Relaxed structures: Im-3m K(110) on Fm-3m CdF2(110)

2 cells of K(110) on 2 of CdF2(110), with [001] along [001]; the film is strained by +1.4% and +1.4% in the plane and −1.1% along its normal. The learned potential PET-MAD placed the film on the substrate, for up to three pairs of terminations. DFT then relaxed up to 6 Å on each side of the interface, with the rest of the substrate held and the rest of the film rigid, and the same atoms of each slab alone.

The interface (Cd20F40K8), relaxed in r2SCAN+rVV10:
68
Lattice="0 5.3784 0 -7.6063 0 0 0 0 43.2" pbc="T T F"
F -7.603 1.417 6.819
F -3.8 1.417 6.819
F -3.805 3.964 6.812
F -0.002 3.964 6.812
Cd -5.704 2.69 7.009
Cd -1.9 2.69 7.009
Cd -3.804 5.378 8.659
Cd -0.001 5.378 8.659
F -5.705 1.318 8.791
F -1.901 1.318 8.791
F -5.707 4.059 8.795
F -1.903 4.059 8.795
F -3.804 1.342 10.64
F -0.001 1.342 10.64
F -3.805 4.034 10.64
F -0.002 4.034 10.64
Cd -5.706 2.689 10.675
Cd -1.903 2.689 10.675
Cd -3.803 0 12.541
Cd 0 0 12.541
F -5.705 1.345 12.541
F -1.902 1.345 12.541
F -5.705 4.034 12.541
F -1.902 4.034 12.541
F -3.803 1.345 14.443
F 0 1.345 14.443
Cd -5.705 2.689 14.443
Cd -1.902 2.689 14.443
F -3.803 4.034 14.443
F 0 4.034 14.443
Cd -3.803 0 16.344
Cd 0 0 16.344
F -5.705 1.345 16.344
F -1.902 1.345 16.344
F -5.705 4.034 16.344
F -1.902 4.034 16.344
F -3.803 1.345 18.246
F 0 1.345 18.246
Cd -5.705 2.689 18.246
Cd -1.902 2.689 18.246
F -3.803 4.034 18.246
F 0 4.034 18.246
F -5.706 1.275 20.089
F -1.875 1.297 20.109
Cd -3.783 5.344 20.09
F -5.647 4.001 20.192
F -1.944 3.992 20.222
Cd 0.001 5.337 20.199
F -3.769 1.313 21.913
Cd -5.717 2.584 21.925
Cd -1.84 2.599 22.004
F -7.587 1.287 22.069
F -7.581 3.929 22.125
F -3.805 3.997 22.41
Cd -3.789 0.307 23.886
F -5.383 2.027 24.042
F -2.145 1.908 24.131
K -7.367 3.746 24.615
F -2.152 4.689 25.073
F -5.121 5.039 25.556
K -3.81 2.954 25.739
Cd -1.272 0.845 26.56
K -5.456 0.329 27.979
K -1.413 3.319 29.067
K -1.437 0.579 32.433
K -5.24 3.268 32.433
K -5.239 0.577 36.137
K -1.435 3.267 36.137

The strained slab of Im-3m K(110) alone (K8), relaxed in r2SCAN+rVV10:
8
Lattice="0 5.3784 0 -7.6063 0 0 0 0 25.6" pbc="T T F"
K -1.321 0.56 7.257
K -5.117 3.248 7.271
K -5.367 0.56 10.984
K -1.567 3.25 10.972
K -1.516 0.558 14.639
K -5.319 3.248 14.639
K -5.318 0.557 18.343
K -1.515 3.246 18.343
